Relaxed structures: Ni(111) on CaZrO3(001) (orthorhombic perovskite structure)

The metal film is strained to fit the substrate, and the learned potential PET-MAD placed it. DFT then relaxed the substrate's upper half and the film's two nearest planes, with the rest of the film rigid.

The substrate's slab alone (24 Ca, 72 O and 24 Zr atoms), relaxed in r2SCAN+rVV10:
120
Lattice="0 7.9908 0 -17.2659 0 0 0 0 28.9498" pbc="T T F"
O -12.357 0.064 5.5
O -6.602 0.064 5.5
O -0.846 0.064 5.5
O -12.357 3.932 5.5
O -6.602 3.932 5.5
O -0.847 3.932 5.5
O -14.609 5.993 5.687
O -8.854 5.993 5.687
O -3.099 5.993 5.687
Ca -16.966 5.993 6.01
Ca -11.211 5.993 6.01
Ca -5.455 5.993 6.01
Ca -17.024 1.998 6.229
Ca -11.269 1.998 6.229
Ca -5.513 1.998 6.229
O -14.638 1.997 6.313
O -8.883 1.997 6.313
O -3.128 1.997 6.313
Zr -14.104 4.067 6.335
Zr -8.348 4.067 6.335
Zr -2.593 4.067 6.335
Zr -14.103 7.918 6.335
Zr -8.348 7.918 6.335
Zr -2.593 7.918 6.335
O -16.044 4.354 7.431
O -10.289 4.354 7.431
O -4.534 4.354 7.431
O -16.044 7.632 7.431
O -10.289 7.632 7.431
O -4.534 7.632 7.431
O -13.339 4.357 8.133
O -7.583 4.357 8.133
O -1.828 4.357 8.133
O -13.339 7.628 8.133
O -7.583 7.628 8.133
O -1.828 7.628 8.133
O -11.787 1.998 8.465
O -6.031 1.998 8.465
O -0.276 1.998 8.465
Zr -17.203 0.003 9.065
Zr -11.448 0.003 9.065
Zr -5.693 0.003 9.065
Zr -17.203 3.992 9.065
Zr -11.448 3.992 9.065
Zr -5.693 3.992 9.065
Ca -14.693 5.993 9.084
Ca -8.938 5.993 9.084
Ca -3.182 5.993 9.084
Ca -14.065 1.997 9.221
Ca -8.31 1.997 9.221
Ca -2.555 1.997 9.221
O -17.043 5.993 9.666
O -11.287 5.993 9.666
O -5.532 5.993 9.666
O -15.537 0.461 10.206
O -9.781 0.461 10.206
O -4.026 0.461 10.206
O -15.537 3.535 10.206
O -9.781 3.535 10.206
O -4.026 3.535 10.206
O -12.67 0.498 10.775
O -6.915 0.498 10.775
O -1.16 0.498 10.775
O -12.67 3.496 10.774
O -6.915 3.496 10.774
O -1.16 3.496 10.774
O -14.147 5.993 11.332
O -8.392 5.993 11.332
O -2.636 5.993 11.332
Ca -16.937 1.998 11.775
Ca -11.182 1.998 11.775
Ca -5.426 1.998 11.775
Zr -14.316 0.008 11.929
Zr -8.561 0.008 11.929
Zr -2.806 0.008 11.929
Zr -14.316 3.987 11.929
Zr -8.561 3.987 11.929
Zr -2.806 3.987 11.929
Ca -11.806 5.993 11.925
Ca -6.05 5.993 11.925
Ca -0.295 5.993 11.925
O -14.661 1.998 12.541
O -8.906 1.998 12.541
O -3.151 1.998 12.541
O -16.207 4.358 12.864
O -10.451 4.358 12.864
O -4.696 4.358 12.864
O -16.207 7.627 12.864
O -10.451 7.627 12.864
O -4.696 7.627 12.864
O -13.151 4.352 13.559
O -7.396 4.352 13.559
O -1.641 4.352 13.559
O -13.151 7.634 13.559
O -7.396 7.634 13.559
O -1.641 7.634 13.559
O -11.748 1.998 14.689
O -5.992 1.998 14.689
O -0.237 1.998 14.689
Zr -16.968 4.066 14.662
Zr -11.212 4.066 14.662
Zr -5.457 4.066 14.662
Zr -16.968 7.919 14.661
Zr -11.212 7.919 14.661
Zr -5.457 7.919 14.661
Ca -14.133 1.997 14.77
Ca -8.378 1.997 14.77
Ca -2.623 1.997 14.77
Ca -14.076 5.993 14.979
Ca -8.32 5.993 14.979
Ca -2.565 5.993 14.979
O -11.72 5.993 15.306
O -5.965 5.993 15.306
O -0.209 5.993 15.306
O -15.22 0.061 15.495
O -9.464 0.061 15.495
O -3.709 0.061 15.495
O -15.22 3.934 15.495
O -9.464 3.934 15.495
O -3.709 3.934 15.495

The strained film alone (112 Ni atoms), relaxed in r2SCAN+rVV10:
112
Lattice="0 7.9908 0 -17.2659 0 0 0 0 28.9498" pbc="T T F"
Ni -15.758 1.248 17.631
Ni -13.292 1.248 17.631
Ni -10.825 1.248 17.631
Ni -8.359 1.248 17.631
Ni -5.892 1.248 17.631
Ni -3.426 1.248 17.631
Ni -0.959 1.248 17.631
Ni -16.992 3.246 17.631
Ni -14.525 3.246 17.631
Ni -12.059 3.246 17.631
Ni -9.592 3.246 17.631
Ni -7.126 3.246 17.631
Ni -4.659 3.246 17.631
Ni -2.192 3.246 17.631
Ni -15.758 5.243 17.631
Ni -13.292 5.243 17.631
Ni -10.825 5.243 17.631
Ni -8.359 5.243 17.631
Ni -5.892 5.243 17.631
Ni -3.426 5.243 17.631
Ni -0.959 5.243 17.631
Ni -16.992 7.241 17.631
Ni -14.525 7.241 17.631
Ni -12.059 7.241 17.631
Ni -9.592 7.241 17.631
Ni -7.126 7.241 17.631
Ni -4.659 7.241 17.631
Ni -2.192 7.241 17.631
Ni -16.992 1.876 19.647
Ni -14.525 1.876 19.647
Ni -12.059 1.876 19.647
Ni -9.592 1.876 19.647
Ni -7.126 1.876 19.647
Ni -4.659 1.876 19.647
Ni -2.192 1.876 19.647
Ni -15.758 3.874 19.647
Ni -13.292 3.874 19.647
Ni -10.825 3.874 19.647
Ni -8.359 3.874 19.647
Ni -5.892 3.874 19.647
Ni -3.426 3.874 19.647
Ni -0.959 3.874 19.647
Ni -16.992 5.871 19.647
Ni -14.525 5.871 19.647
Ni -12.059 5.871 19.647
Ni -9.592 5.871 19.647
Ni -7.126 5.871 19.647
Ni -4.659 5.871 19.647
Ni -2.192 5.871 19.647
Ni -15.758 7.869 19.647
Ni -13.292 7.869 19.647
Ni -10.825 7.869 19.647
Ni -8.359 7.869 19.647
Ni -5.892 7.869 19.647
Ni -3.426 7.869 19.647
Ni -0.959 7.869 19.647
Ni -16.993 0.506 21.673
Ni -14.526 0.506 21.673
Ni -12.06 0.506 21.673
Ni -9.593 0.506 21.673
Ni -7.127 0.506 21.673
Ni -4.66 0.506 21.673
Ni -2.194 0.506 21.673
Ni -15.759 2.503 21.673
Ni -13.293 2.503 21.673
Ni -10.826 2.503 21.673
Ni -8.36 2.503 21.673
Ni -5.893 2.503 21.673
Ni -3.427 2.503 21.673
Ni -0.96 2.503 21.673
Ni -16.993 4.501 21.673
Ni -14.526 4.501 21.673
Ni -12.06 4.501 21.673
Ni -9.593 4.501 21.673
Ni -7.127 4.501 21.673
Ni -4.66 4.501 21.673
Ni -2.194 4.501 21.673
Ni -15.759 6.499 21.673
Ni -13.293 6.499 21.673
Ni -10.826 6.499 21.673
Ni -8.36 6.499 21.673
Ni -5.893 6.499 21.673
Ni -3.427 6.499 21.673
Ni -0.96 6.499 21.673
Ni -15.759 1.172 23.674
Ni -13.293 1.172 23.674
Ni -10.826 1.172 23.674
Ni -8.36 1.172 23.674
Ni -5.893 1.172 23.674
Ni -3.427 1.172 23.674
Ni -0.96 1.172 23.674
Ni -16.993 3.169 23.674
Ni -14.526 3.169 23.674
Ni -12.06 3.169 23.674
Ni -9.593 3.169 23.674
Ni -7.127 3.169 23.674
Ni -4.66 3.169 23.674
Ni -2.194 3.169 23.674
Ni -15.759 5.167 23.674
Ni -13.293 5.167 23.674
Ni -10.826 5.167 23.674
Ni -8.36 5.167 23.674
Ni -5.893 5.167 23.674
Ni -3.427 5.167 23.674
Ni -0.96 5.167 23.674
Ni -16.993 7.165 23.674
Ni -14.526 7.165 23.674
Ni -12.06 7.165 23.674
Ni -9.593 7.165 23.674
Ni -7.127 7.165 23.674
Ni -4.66 7.165 23.674
Ni -2.194 7.165 23.674
